Relaxed structures from a DFT study of these cases:
- the reaction C4H10N* → C4H9N + H* at a full inhibitor layer of butylamine (bound by BuNH2 → C4H10N* + ½ H2; 6.1 per nm²) on bare Cu(111)
- the reaction C4H10N* → C4H9* + HN* at a full inhibitor layer of butylamine (bound by BuNH2 → C4H10N* + ½ H2; 6.1 per nm²) on bare Cu(111)

They can include metastable forms and reference structures, such as a clean host or a free molecule. Learned potentials proposed many of the starting structures, and made any amorphous part.

A slab (C32Cu108H81N8), relaxed in r2SCAN+rVV10 with the first 54 atoms held:
229
Lattice="13.0813 0 0 -6.5407 11.3288 0 0 0 30" pbc="T T F"
Cu 2.907 0 6
Cu 7.267 0 6
Cu 11.628 0 6
Cu 0.727 1.259 6
Cu 5.087 1.259 6
Cu 9.448 1.259 6
Cu -1.454 2.518 6
Cu 2.907 2.518 6
Cu 7.267 2.518 6
Cu 0.727 3.776 6
Cu 5.087 3.776 6
Cu 9.448 3.776 6
Cu -1.454 5.035 6
Cu 2.907 5.035 6
Cu 7.267 5.035 6
Cu -3.634 6.294 6
Cu 0.727 6.294 6
Cu 5.087 6.294 6
Cu -1.454 7.553 6
Cu 2.907 7.553 6
Cu 7.267 7.553 6
Cu -3.634 8.811 6
Cu 0.727 8.811 6
Cu 5.087 8.811 6
Cu -5.814 10.07 6
Cu -1.453 10.07 6
Cu 2.907 10.07 6
Cu 1.454 0 8.056
Cu 5.814 0 8.056
Cu 10.174 0 8.056
Cu -0.727 1.259 8.056
Cu 3.634 1.259 8.056
Cu 7.994 1.259 8.056
Cu 1.454 2.518 8.056
Cu 5.814 2.518 8.056
Cu 10.174 2.518 8.056
Cu -0.727 3.776 8.056
Cu 3.634 3.776 8.056
Cu 7.994 3.776 8.056
Cu -2.907 5.035 8.056
Cu 1.454 5.035 8.056
Cu 5.814 5.035 8.056
Cu -0.727 6.294 8.056
Cu 3.634 6.294 8.056
Cu 7.994 6.294 8.056
Cu -2.907 7.553 8.056
Cu 1.454 7.553 8.056
Cu 5.814 7.553 8.056
Cu -5.087 8.811 8.056
Cu -0.727 8.811 8.056
Cu 3.634 8.811 8.056
Cu -2.907 10.07 8.056
Cu 1.454 10.07 8.056
Cu 5.814 10.07 8.056
Cu 8.718 5.018 10.039
Cu 4.337 0.023 10.125
Cu 8.693 0.016 10.121
Cu 13.059 0.013 10.121
Cu 2.168 1.234 10.076
Cu 6.531 1.246 10.096
Cu 10.889 1.23 10.077
Cu 0.034 2.499 10.122
Cu 4.39 2.503 10.116
Cu 8.737 2.485 10.108
Cu -2.178 3.789 10.081
Cu 2.152 3.797 10.12
Cu 6.515 3.792 10.129
Cu -0.016 5.016 10.079
Cu 4.345 5.011 10.076
Cu 2.205 6.281 10.122
Cu 6.55 6.296 10.08
Cu -0.037 7.572 10.122
Cu 4.324 7.575 10.12
Cu 8.702 7.562 10.142
Cu -2.191 8.79 10.081
Cu 2.163 8.789 10.078
Cu 6.536 8.769 10.097
Cu -4.328 10.054 10.121
Cu 0.029 10.06 10.122
Cu 4.393 10.054 10.117
Cu -2.174 6.275 10.16
Cu 2.911 2.513 11.994
Cu 11.628 2.505 11.996
Cu 0.704 6.281 11.999
Cu 5.076 6.291 11.99
Cu 7.266 10.035 12
Cu -1.452 10.067 12.007
Cu 2.899 10.062 11.996
Cu 7.308 2.572 12.066
Cu 9.464 3.76 12.087
Cu 7.281 5.032 12.146
Cu 9.411 6.21 12.091
Cu 2.934 0.023 12.238
Cu 7.289 0.033 12.236
Cu 11.653 0.019 12.232
Cu 0.742 1.276 12.232
Cu 5.108 1.296 12.238
Cu 9.458 1.283 12.249
Cu 0.744 3.791 12.233
Cu 5.119 3.804 12.244
Cu 2.91 5.062 12.236
Cu -1.46 7.556 12.247
Cu 2.909 7.571 12.24
Cu -3.619 8.845 12.225
Cu 0.722 8.836 12.239
Cu 5.086 8.832 12.228
Cu -1.468 5.03 12.262
Cu 7.285 7.539 12.349
H 8.09 6.132 13.146
N 1.796 0.587 13.773
N 10.521 0.562 13.776
N 6.195 0.656 13.777
N -0.371 4.345 13.783
N 3.963 4.367 13.772
N -2.602 8.124 13.778
N 1.775 8.135 13.777
N 6.057 8.216 13.817
H -0.828 3.535 14.187
H 3.5 3.557 14.17
H -3.114 7.338 14.171
H 1.305 7.33 14.176
H 5.63 7.392 14.223
H -5.204 11.104 14.17
H 3.532 11.071 14.17
H -0.799 11.191 14.216
H 6.296 2.546 14.738
C 6.707 1.531 14.849
H 7.8 1.633 14.767
H 1.83 2.43 14.818
H 10.513 2.399 14.837
H 5.552 5.284 14.839
H -0.329 6.198 14.806
H 4.033 6.197 14.837
H -1.02 9.071 14.824
H 3.342 9.097 14.828
H 7.66 9.151 14.845
H -2.552 9.958 14.844
C 2.261 1.419 14.896
C 10.967 1.398 14.904
H 3.357 1.53 14.856
H 12.06 1.536 14.86
C 0.094 5.185 14.899
C 4.457 5.181 14.895
H 1.19 5.287 14.866
C -2.113 8.948 14.896
C 2.251 8.961 14.9
C 6.567 9.036 14.926
H 1.795 9.963 14.854
H 6.131 10.046 14.881
C 1.868 0.808 16.231
C 10.596 0.765 16.235
C 6.348 0.979 16.218
C -0.317 4.594 16.238
C 4.078 4.557 16.228
C -2.457 8.324 16.24
C 1.913 8.315 16.234
H 9.51 0.601 16.252
H 0.776 0.691 16.254
H 5.256 0.869 16.278
H 4.464 3.529 16.252
H 0.072 3.568 16.296
H -1.412 4.509 16.262
H 2.984 4.473 16.275
H -2.028 7.314 16.279
H 2.37 7.317 16.264
H 6.684 7.395 16.293
H -3.548 8.196 16.3
H 0.828 8.154 16.274
H 5.151 8.252 16.322
C 6.238 8.398 16.267
H -4.257 11.122 16.285
H 4.514 11.098 16.287
H 0.219 11.292 16.304
H 7.926 1.941 17.32
H 6.421 2.834 17.306
C 2.321 1.606 17.446
H 3.411 1.722 17.416
H -0.995 1.763 17.42
C 6.838 1.823 17.386
H 1.913 2.622 17.388
H 10.534 2.567 17.406
C 4.584 5.316 17.446
C 0.161 5.385 17.447
H 5.678 5.379 17.405
H 1.252 5.477 17.414
H -0.225 6.408 17.388
H 4.223 6.35 17.407
C -1.973 9.132 17.438
H -5.29 9.328 17.43
H -0.889 9.28 17.361
H 3.432 9.288 17.407
H -2.412 10.136 17.401
H 1.889 10.107 17.423
H 6.279 10.201 17.439
C 11.007 1.58 17.453
C 2.351 9.113 17.453
C 6.705 9.193 17.478
C 6.464 1.213 18.731
H 6.899 0.215 18.841
H 9.564 0.743 18.843
H 0.825 0.856 18.83
C 10.644 0.897 18.766
C 1.912 0.963 18.764
H 5.379 1.104 18.823
H 4.536 3.653 18.84
H 3.064 4.621 18.831
H -1.349 4.677 18.834
C 4.154 4.674 18.759
C -0.26 4.756 18.767
H 2.466 7.437 18.829
H -1.846 7.48 18.837
C 1.999 8.424 18.765
C -2.308 8.468 18.766
C 6.331 8.528 18.796
H 4.58 11.245 18.844
H 0.148 3.746 18.87
H 6.774 7.531 18.872
H -3.387 8.331 18.874
H 0.919 8.28 18.857
H 5.247 8.41 18.883
H -4.196 11.292 18.865
H 10.96 1.491 19.627
H 2.241 1.558 19.618
H 6.811 1.823 19.567
H 4.519 5.237 19.62
H 0.086 5.344 19.62
H 2.333 9.007 19.626
H -1.959 9.061 19.614
H 6.672 9.113 19.652

A molecule (C4H9N), relaxed in r2SCAN+rVV10:
14
C4H9N
C -0.348 -0.954 1.793
C 0.415 -0.231 0.693
C -0.497 0.185 -0.466
C 0.246 0.944 -1.513
N 0.352 0.519 -2.703
H 0.314 -1.251 2.607
H -1.129 -0.316 2.212
H -0.829 -1.855 1.407
H 0.907 0.657 1.104
H 1.21 -0.873 0.303
H -1.298 0.821 -0.07
H -0.959 -0.69 -0.928
H 0.711 1.881 -1.171
H 0.906 1.163 -3.268
